Relaxed structures from a DFT study of the N vacancy at the threading mixed (a+c) dislocation in GaN (P63mc)

They can include metastable forms and reference structures, such as a clean host or a free molecule. Learned potentials proposed many of the starting structures, and made any amorphous part.

The defect in the dipole's cell (Ga336N335, charge -2, net moment 1 μB), relaxed in r2SCAN:
671
Lattice="19.2073 -19.3712 2.4399 18.9034 19.3712 -3.2153 0 0 10.3674" pbc="T T T"
N 21.728 9.213 -1.76
N 17.02 11.973 -1.798
N 23.361 11.993 -1.771
N 20.208 11.977 -1.717
N 15.619 14.824 -1.683
N 18.797 14.761 -1.591
N 21.96 14.76 -1.598
Ga 28.05 7.448 -1.513
Ga 13.717 10.137 -1.504
Ga 15.314 7.278 -1.357
Ga 26.462 10.161 -1.366
N 20.653 17.537 -1.383
N 17.482 17.568 -1.363
Ga 26.622 4.716 -1.151
Ga 24.921 7.423 -1.206
Ga 16.919 10.104 -1.231
Ga 23.314 10.157 -1.165
Ga 15.409 12.934 -1.226
Ga 24.956 12.915 -1.167
Ga 18.559 7.343 -1.125
Ga 21.765 7.386 -1.081
Ga 20.134 10.128 -1.12
Ga 18.615 12.893 -1.069
Ga 21.801 12.905 -1.055
Ga 23.506 4.651 -0.96
Ga 20.334 4.61 -0.923
Ga 17.222 15.687 -0.909
Ga 20.401 15.671 -0.886
Ga 28.582 2.079 -0.847
Ga 22.284 1.868 -0.671
Ga 25.431 1.928 -0.749
Ga 19.099 18.449 -0.658
Ga 35.326 0.953 -0.59
Ga 32.189 1.237 -0.618
Ga 19.129 1.824 -0.644
N 32.573 4.779 -0.367
N 7.085 4.645 -0.272
Ga 12.847 0.542 -0.127
Ga 34.166 3.766 -0.106
N 10.36 4.579 -0.102
N 8.869 7.401 -0.062
Ga 9.883 0.845 0.04
Ga 3.573 0.92 0.078
Ga 6.737 0.916 0.057
N 10.545 10.212 0.1
N 12.13 7.319 0.238
Ga 16.782 -3.798 0.304
Ga 5.45 3.701 0.276
Ga 8.659 3.672 0.341
N 29.563 4.797 0.256
N 13.736 4.4 0.427
N 27.989 7.471 0.427
Ga 7.218 6.481 0.454
N 13.758 10.146 0.472
Ga 11.931 3.582 0.569
Ga 10.434 6.424 0.649
N 15.344 7.267 0.617
N 26.418 10.184 0.578
N 12.206 -4.771 0.729
Ga 31.192 4.055 0.717
N 24.898 7.421 0.74
N 16.942 10.108 0.736
Ga 15.4 -6.589 0.829
Ga 31.5 -6.176 0.78
N 26.594 4.695 0.791
N 18.575 7.324 0.838
N 20.134 10.13 0.838
N 23.292 10.167 0.785
N 24.912 12.947 0.782
N 15.43 12.959 0.751
N 10.652 -7.437 0.889
N 17.125 4.499 0.927
Ga 29.615 6.597 0.879
N 21.766 7.375 0.872
Ga 12.092 9.213 0.888
N 18.612 12.911 0.892
N 21.776 12.928 0.899
N 20.356 4.581 1.037
N 23.515 4.63 0.991
Ga 13.68 6.293 1.04
Ga 13.851 -9.273 1.073
N 33.522 -1.675 1.087
N 28.634 2.011 1.105
Ga 28.029 9.27 1.062
N 17.234 15.725 1.057
N 20.376 15.706 1.07
N 7.565 -7.387 1.246
Ga 13.847 -4.058 1.186
N 25.464 1.892 1.209
Ga 15.298 9.159 1.232
Ga 13.751 12.013 1.153
Ga 12.284 -6.584 1.337
N 9.235 -4.666 1.277
N 32.229 1.334 1.321
N 15.996 1.643 1.342
N 19.151 1.781 1.314
N 22.309 1.839 1.286
Ga 26.51 6.531 1.302
Ga 24.891 9.247 1.346
N 19.07 18.494 1.297
N 30.299 -0.532 1.362
N 35.363 1.026 1.37
Ga 28.198 3.833 1.378
Ga 16.96 6.393 1.417
Ga 18.528 9.191 1.434
Ga 16.971 11.967 1.418
Ga 10.702 -9.242 1.502
N 6.18 -4.607 1.516
Ga 33.23 -3.586 1.469
N 27.313 -0.815 1.495
Ga 23.377 6.48 1.512
Ga 21.731 9.222 1.471
Ga 20.185 11.97 1.511
Ga 23.36 11.989 1.463
N 11.201 -1.985 1.567
N 21.051 -0.961 1.619
N 24.199 -0.915 1.551
Ga 15.581 3.519 1.574
Ga 25.132 3.739 1.648
Ga 20.196 6.447 1.551
Ga 18.772 14.738 1.639
Ga 21.939 14.744 1.634
Ga 15.598 14.783 1.577
N 29.31 -3.507 1.728
N 8.065 -1.849 1.698
N 14.752 -1.366 1.696
N 17.883 -1.054 1.702
Ga 18.802 3.651 1.732
Ga 21.992 3.698 1.745
Ga 9.176 -6.505 1.788
N 4.911 -1.83 1.787
Ga 35.153 -0.861 1.818
N 12.826 0.572 1.803
N 34.146 3.86 1.83
Ga 20.624 17.514 1.845
Ga 10.838 -3.823 1.856
N 22.983 -3.71 1.879
N 26.153 -3.667 1.853
Ga 32.108 -0.628 1.889
Ga 27.127 1.042 1.915
Ga 17.458 17.534 1.861
N 19.846 -3.749 1.987
N 3.603 0.944 2.034
N 6.763 0.942 2.011
N 9.897 0.884 1.992
Ga 20.791 0.911 2.043
Ga 23.951 0.951 1.986
Ga 30.33 1.402 1.969
N 23.073 -14.725 2.135
N 24.807 -6.467 2.106
Ga 7.781 -3.707 2.149
Ga 17.656 0.834 2.086
Ga 33.837 2.002 2.144
N 19.902 -14.727 2.207
N 24.831 -11.968 2.247
N 23.268 -9.23 2.237
N 21.613 -6.492 2.153
N 28.07 -6.414 2.231
N 16.758 -3.882 2.24
Ga 29.002 -1.702 2.152
Ga 14.649 0.581 2.242
N 5.475 3.721 2.234
N 21.631 -11.984 2.269
N 20.092 -9.252 2.347
N 26.492 -9.198 2.29
Ga 4.654 -3.69 2.283
Ga 22.693 -1.84 2.32
Ga 25.851 -1.793 2.262
N 8.689 3.702 2.304
N 16.784 -14.665 2.399
N 18.477 -11.974 2.436
N 18.469 -6.541 2.356
Ga 19.537 -1.883 2.407
Ga 12.874 -1.393 2.404
Ga 9.709 -1 2.394
N 7.238 6.492 2.415
Ga 16.381 -2.035 2.52
Ga 3.36 -0.922 2.523
Ga 6.529 -0.927 2.471
N 11.959 3.599 2.524
N 31.077 3.789 2.534
Ga 19.608 -18.457 2.564
N 16.94 -9.259 2.616
Ga 21.469 -4.625 2.645
Ga 24.633 -4.584 2.579
Ga 27.913 -4.477 2.568
N 10.469 6.435 2.616
Ga 21.479 -15.686 2.742
Ga 11.561 1.706 2.719
Ga 8.388 1.824 2.737
Ga 5.217 1.855 2.73
N 15.341 -11.939 2.758
Ga 23.241 -7.369 2.802
Ga 26.46 -7.308 2.836
N 15.341 -6.561 2.768
N 31.436 -6.337 2.776
Ga 18.377 -4.686 2.837
Ga 2.049 1.846 2.761
N 29.55 6.548 2.817
Ga 18.336 -15.687 2.858
Ga 20.066 -12.924 2.947
Ga 23.229 -12.904 2.854
Ga 21.702 -10.154 2.925
Ga 24.885 -10.115 2.891
Ga 20.089 -7.413 2.929
Ga 7.104 4.624 2.95
Ga 32.681 4.69 2.878
N 12.129 9.2 2.861
Ga 28.099 -10.091 3.023
N 13.793 -9.241 3.013
N 13.727 -3.779 3.004
N 13.741 6.298 3.018
N 27.978 9.247 3.002
Ga 18.556 -10.168 3.115
Ga 29.718 -7.241 3.11
Ga 10.363 4.543 3.11
N 13.747 12.057 3.122
Ga 16.941 -12.895 3.186
N 12.211 -11.895 3.201
Ga 16.971 -7.444 3.227
N 26.454 6.493 3.246
Ga 8.857 7.398 3.154
N 15.327 9.164 3.201
N 12.22 -6.527 3.277
Ga 15.316 -4.724 3.324
N 28.102 3.75 3.316
N 24.863 9.234 3.293
Ga 10.499 10.225 3.31
Ga 15.419 -10.149 3.449
N 10.645 -9.206 3.443
N 33.366 -3.489 3.439
N 16.987 6.376 3.383
Ga 12.084 7.313 3.448
N 18.543 9.189 3.395
N 21.725 9.214 3.424
N 16.986 11.985 3.384
N 23.356 11.994 3.413
Ga 31.722 -4.533 3.514
N 15.538 3.521 3.519
Ga 29.704 4.746 3.5
N 20.187 6.425 3.508
N 23.343 6.452 3.462
N 20.195 11.981 3.468
N 15.508 14.831 3.54
Ga 13.835 -12.812 3.601
N 25.066 3.691 3.594
N 18.76 14.764 3.6
N 21.947 14.761 3.588
Ga 13.845 -7.448 3.671
N 9.116 -6.463 3.731
N 18.765 3.621 3.691
N 21.942 3.658 3.698
Ga 13.77 4.427 3.66
Ga 28.049 7.448 3.67
Ga 13.692 10.166 3.682
N 10.742 -3.739 3.79
N 35.142 -0.807 3.775
N 32.113 -0.601 3.829
Ga 15.306 7.291 3.828
Ga 26.461 10.161 3.818
N 20.643 17.535 3.802
N 17.462 17.563 3.819
Ga 12.273 -10.112 3.872
N 23.886 0.902 3.941
N 27.067 0.992 3.871
N 30.284 1.332 3.908
Ga 12.356 -4.728 3.975
N 17.607 0.791 4.036
N 20.734 0.863 3.996
Ga 26.623 4.713 4.032
Ga 24.921 7.423 3.978
Ga 16.911 10.113 3.956
Ga 23.312 10.157 4.019
Ga 15.363 12.933 3.972
Ga 24.953 12.915 4.018
Ga 10.718 -7.419 4.133
N 7.716 -3.658 4.095
N 28.953 -1.756 4.128
N 33.843 2.081 4.094
Ga 17.085 4.554 4.14
Ga 18.557 7.347 4.059
Ga 21.765 7.386 4.102
Ga 20.13 10.13 4.065
Ga 18.596 12.894 4.118
Ga 21.793 12.905 4.13
N 4.608 -3.65 4.234
N 25.795 -1.846 4.216
N 14.611 0.551 4.175
Ga 23.509 4.648 4.223
N 22.633 -1.891 4.274
Ga 33.508 -1.737 4.339
N 12.82 -1.324 4.339
Ga 28.59 2.075 4.339
Ga 20.335 4.611 4.261
Ga 17.17 15.688 4.283
Ga 20.381 15.67 4.3
N 19.48 -1.939 4.361
N 6.475 -0.881 4.427
N 9.651 -0.949 4.354
Ga 25.444 1.914 4.433
N 19.639 -18.423 4.52
Ga 7.59 -7.389 4.487
Ga 9.266 -4.692 4.521
N 24.59 -4.629 4.533
N 27.858 -4.57 4.543
N 16.376 -2.115 4.47
N 3.317 -0.88 4.477
Ga 19.131 1.824 4.539
Ga 22.29 1.865 4.513
Ga 19.085 18.444 4.526
N 21.41 -4.669 4.595
Ga 30.305 -0.551 4.609
Ga 35.342 0.97 4.597
Ga 32.193 1.236 4.562
Ga 15.979 1.72 4.564
N 21.5 -15.663 4.696
Ga 27.333 -0.812 4.717
N 11.499 1.786 4.677
N 2.006 1.888 4.716
N 5.176 1.893 4.686
N 8.349 1.869 4.694
N 18.349 -15.647 4.807
N 23.237 -12.892 4.808
N 24.882 -10.122 4.849
N 23.205 -7.393 4.757
N 26.439 -7.345 4.802
N 18.294 -4.745 4.781
Ga 6.173 -4.624 4.753
Ga 11.151 -2.072 4.801
Ga 21.041 -0.926 4.846
Ga 24.199 -0.892 4.783
N 32.576 4.785 4.816
N 20.059 -12.906 4.896
N 21.681 -10.155 4.876
N 20.035 -7.436 4.876
Ga 8.035 -1.881 4.925
Ga 14.728 -1.282 4.933
Ga 17.87 -0.993 4.924
N 7.085 4.644 4.912
N 28.118 -10.105 4.99
Ga 4.882 -1.852 5.016
N 16.915 -12.868 5.128
N 18.518 -10.168 5.059
N 29.739 -7.275 5.096
Ga 22.985 -3.68 5.106
Ga 26.184 -3.643 5.07
Ga 12.848 0.541 5.056
Ga 34.167 3.77 5.078
N 10.36 4.578 5.082
N 8.867 7.399 5.121
N 16.898 -7.474 5.17
Ga 19.845 -3.71 5.22
Ga 29.373 -3.51 5.215
Ga 9.884 0.845 5.224
Ga 6.739 0.916 5.24
Ga 18.093 -17.511 5.277
Ga 24.798 -6.428 5.334
N 15.194 -4.815 5.26
Ga 3.576 0.921 5.263
N 10.536 10.207 5.279
Ga 19.955 -14.759 5.441
Ga 23.109 -14.749 5.364
N 15.364 -10.16 5.39
Ga 21.619 -6.463 5.385
Ga 28.031 -6.362 5.447
N 31.353 -4.392 5.387
N 29.56 4.805 5.437
N 12.129 7.319 5.422
N 13.774 -12.835 5.54
Ga 21.664 -11.991 5.501
Ga 24.844 -11.969 5.472
Ga 23.279 -9.213 5.466
Ga 26.481 -9.177 5.513
Ga 16.785 -3.798 5.487
Ga 5.45 3.701 5.46
Ga 8.659 3.672 5.525
Ga 16.859 -14.717 5.639
Ga 20.122 -9.241 5.583
N 13.768 -7.481 5.611
Ga 18.494 -6.511 5.596
N 13.736 4.401 5.61
Ga 7.218 6.48 5.638
N 27.988 7.475 5.61
N 13.748 10.159 5.649
Ga 18.53 -11.992 5.675
N 12.21 -10.135 5.811
Ga 11.931 3.582 5.753
Ga 10.432 6.424 5.833
N 15.34 7.273 5.798
N 26.416 10.186 5.762
Ga 16.99 -9.269 5.858
N 12.206 -4.772 5.913
Ga 31.191 4.07 5.896
N 24.896 7.424 5.923
N 16.937 10.112 5.92
N 15.411 12.952 5.932
Ga 15.41 -11.973 5.999
Ga 15.401 -6.588 6.013
Ga 31.288 -6.263 6.011
N 26.591 4.701 5.973
N 18.573 7.326 6.021
N 20.13 10.133 6.021
N 23.29 10.169 5.969
N 24.91 12.948 5.966
N 10.651 -7.437 6.072
N 17.122 4.501 6.11
Ga 29.614 6.602 6.063
N 21.763 7.378 6.056
Ga 12.089 9.216 6.073
N 18.6 12.913 6.076
N 21.771 12.929 6.082
N 20.354 4.583 6.22
N 23.51 4.635 6.173
Ga 13.679 6.294 6.223
Ga 28.028 9.273 6.246
N 17.174 15.723 6.235
Ga 13.851 -9.272 6.256
N 33.472 -1.706 6.299
N 28.629 2.024 6.288
Ga 13.711 12.047 6.334
N 20.354 15.705 6.254
Ga 12.28 -11.936 6.444
N 7.562 -7.387 6.43
Ga 13.848 -4.058 6.369
N 25.452 1.906 6.387
Ga 15.29 9.168 6.412
Ga 12.283 -6.584 6.521
N 9.234 -4.666 6.461
N 30.274 -0.514 6.537
N 32.227 1.335 6.502
N 15.996 1.643 6.526
N 19.149 1.783 6.497
N 22.305 1.842 6.468
Ga 26.508 6.536 6.486
Ga 24.889 9.249 6.53
N 19.053 18.489 6.48
Ga 33.051 -3.598 6.607
N 35.353 1.011 6.557
Ga 28.196 3.845 6.561
Ga 16.958 6.396 6.6
Ga 18.524 9.194 6.618
Ga 16.957 11.972 6.604
Ga 23.356 11.991 6.647
Ga 10.701 -9.242 6.685
N 6.175 -4.607 6.7
N 24.189 -0.91 6.734
N 27.277 -0.777 6.653
Ga 20.194 6.449 6.735
Ga 23.374 6.484 6.695
Ga 21.728 9.224 6.654
Ga 20.178 11.974 6.694
Ga 15.493 14.786 6.719
N 11.2 -1.985 6.751
N 21.046 -0.96 6.801
Ga 15.58 3.52 6.757
Ga 25.126 3.749 6.83
Ga 18.734 14.742 6.817
Ga 21.926 14.746 6.816
N 8.063 -1.849 6.882
N 14.751 -1.366 6.879
N 17.881 -1.053 6.885
Ga 18.801 3.653 6.915
Ga 21.99 3.7 6.928
Ga 9.174 -6.505 6.972
Ga 10.837 -3.823 7.039
N 26.109 -3.665 7.019
N 29.145 -3.411 7.036
N 4.907 -1.831 6.972
Ga 35.128 -0.877 7.007
N 12.825 0.571 6.986
N 34.146 3.857 7.013
Ga 17.434 17.527 7.044
Ga 20.613 17.513 7.027
N 22.969 -3.709 7.059
Ga 32.078 -0.61 7.081
Ga 27.108 1.067 7.091
N 18.056 -17.457 7.232
N 19.841 -3.748 7.17
N 3.6 0.942 7.218
N 6.761 0.941 7.195
N 9.896 0.883 7.175
Ga 20.788 0.912 7.226
Ga 23.945 0.956 7.168
Ga 30.327 1.427 7.154
N 23.074 -14.725 7.318
N 21.61 -6.492 7.337
N 24.8 -6.467 7.292
Ga 7.778 -3.708 7.333
Ga 17.654 0.834 7.269
Ga 33.834 2 7.327
N 19.905 -14.723 7.391
N 24.831 -11.969 7.43
N 23.266 -9.231 7.42
N 28.056 -6.408 7.411
N 16.756 -3.881 7.424
Ga 25.839 -1.788 7.437
Ga 28.933 -1.609 7.374
Ga 14.648 0.581 7.426
N 5.474 3.72 7.418
N 21.632 -11.984 7.452
N 20.091 -9.252 7.531
N 26.489 -9.2 7.474
N 18.468 -6.54 7.54
Ga 4.646 -3.691 7.468
Ga 22.685 -1.839 7.502
N 8.688 3.701 7.487
N 16.786 -14.663 7.583
N 18.477 -11.973 7.62
Ga 19.534 -1.882 7.591
Ga 12.874 -1.394 7.587
Ga 9.707 -1 7.578
N 7.237 6.489 7.599
Ga 19.615 -18.453 7.748
Ga 16.38 -2.035 7.703
Ga 3.354 -0.924 7.707
Ga 6.527 -0.928 7.655
N 11.959 3.597 7.708
N 31.075 3.789 7.71
N 16.94 -9.258 7.8
Ga 21.46 -4.625 7.829
Ga 24.607 -4.583 7.763
Ga 27.821 -4.481 7.787
N 10.468 6.432 7.8
Ga 21.481 -15.684 7.926
N 15.342 -11.936 7.942
Ga 11.561 1.705 7.903
Ga 2.045 1.843 7.945
Ga 8.387 1.823 7.921
Ga 5.215 1.853 7.914
Ga 18.34 -15.681 8.043
Ga 23.229 -12.904 8.038
Ga 23.236 -7.371 7.988
Ga 26.455 -7.311 8.025
N 15.34 -6.561 7.951
N 31.393 -6.304 7.974
Ga 18.374 -4.685 8.021
N 29.551 6.548 8.001
N 12.133 9.195 8.047
Ga 20.067 -12.922 8.131
Ga 21.701 -10.154 8.109
Ga 24.883 -10.117 8.076
Ga 20.087 -7.413 8.113
Ga 7.103 4.622 8.133
Ga 32.68 4.687 8.062
Ga 28.097 -10.094 8.21
N 13.793 -9.24 8.197
N 13.726 -3.778 8.187
N 13.742 6.293 8.202
N 27.979 9.247 8.186
Ga 18.556 -10.168 8.298
Ga 29.711 -7.244 8.33
Ga 10.363 4.541 8.293
Ga 8.856 7.396 8.337
N 13.844 11.983 8.308
Ga 16.942 -12.894 8.369
N 12.212 -11.893 8.385
Ga 16.97 -7.443 8.411
N 26.453 6.495 8.429
N 15.346 9.137 8.383
N 12.22 -6.526 8.461
Ga 15.315 -4.723 8.507
N 28.1 3.758 8.498
N 24.864 9.235 8.476
Ga 10.502 10.234 8.489
Ga 15.419 -10.147 8.633
N 10.645 -9.205 8.626
N 33.107 -3.6 8.611
N 16.993 6.367 8.566
N 23.343 6.454 8.645
Ga 12.084 7.31 8.629
N 18.551 9.183 8.578
N 15.538 3.519 8.703
Ga 29.705 4.745 8.686
N 20.19 6.424 8.691
Ga 13.837 -12.807 8.785
N 25.061 3.7 8.776
Ga 13.769 4.424 8.844
Ga 13.845 -7.447 8.855
N 9.115 -6.462 8.915
N 18.765 3.619 8.874
N 21.941 3.66 8.882
N 10.74 -3.739 8.974
N 35.103 -0.838 8.955
N 32.085 -0.595 9.013
Ga 12.273 -10.11 9.056
N 23.878 0.909 9.125
N 27.044 1.02 9.051
N 30.284 1.351 9.096
Ga 12.355 -4.727 9.159
Ga 31.39 -4.531 9.19
N 17.605 0.791 9.219
N 20.73 0.864 9.179
Ga 10.717 -7.418 9.317
N 7.712 -3.658 9.279
N 28.87 -1.64 9.314
N 33.839 2.077 9.276
Ga 17.087 4.55 9.324
N 4.599 -3.65 9.418
N 25.77 -1.834 9.396
N 14.609 0.55 9.359
N 19.475 -1.939 9.545
N 22.62 -1.89 9.457
Ga 33.441 -1.783 9.498
N 12.819 -1.324 9.523
N 9.649 -0.949 9.537
N 6.472 -0.881 9.611
N 19.634 -18.427 9.705
Ga 7.588 -7.388 9.671
Ga 9.264 -4.692 9.704
N 24.561 -4.626 9.72
N 27.752 -4.565 9.739
N 16.373 -2.115 9.653
N 3.309 -0.881 9.661
Ga 15.977 1.719 9.748
N 21.398 -4.67 9.779
Ga 30.287 -0.538 9.802
N 21.498 -15.665 9.88
N 23.201 -7.394 9.942
Ga 6.168 -4.623 9.936
Ga 27.284 -0.771 9.917
N 11.498 1.786 9.861
N 2.001 1.886 9.899
N 5.173 1.893 9.869
N 8.348 1.869 9.877
N 18.346 -15.653 9.993
N 23.235 -12.893 9.992
N 24.881 -10.124 10.034
N 26.433 -7.347 9.988
N 18.289 -4.746 9.965
Ga 11.149 -2.071 9.985
Ga 21.033 -0.925 10.03
Ga 24.182 -0.886 9.964
N 20.058 -12.909 10.081
N 21.68 -10.157 10.06
N 20.033 -7.437 10.061
Ga 29.36 -3.481 10.143
Ga 8.033 -1.881 10.108
Ga 14.726 -1.282 10.117
Ga 17.867 -0.993 10.108
N 18.517 -10.169 10.243
N 28.116 -10.114 10.176
Ga 4.877 -1.852 10.199
N 16.914 -12.869 10.311
N 29.721 -7.291 10.284
Ga 22.968 -3.678 10.292
Ga 26.144 -3.631 10.265
N 16.896 -7.475 10.354
N 15.192 -4.816 10.444
Ga 19.838 -3.71 10.405
Ga 18.087 -17.518 10.462
Ga 23.108 -14.75 10.547
Ga 24.796 -6.427 10.514
Ga 19.953 -14.762 10.625
N 15.363 -10.161 10.574
Ga 23.279 -9.214 10.65
Ga 21.617 -6.463 10.568
Ga 28.038 -6.353 10.626
N 13.774 -12.837 10.725
Ga 21.663 -11.993 10.685
Ga 24.843 -11.97 10.656
Ga 26.483 -9.177 10.694
Ga 16.858 -14.718 10.823
Ga 20.122 -9.242 10.767
N 13.768 -7.482 10.795
Ga 18.493 -6.512 10.78
Ga 18.529 -11.993 10.858
N 12.211 -10.136 10.995
Ga 16.99 -9.27 11.042
Ga 15.41 -11.975 11.184
Ga 12.28 -11.936 11.628
N 18.044 -17.467 12.415
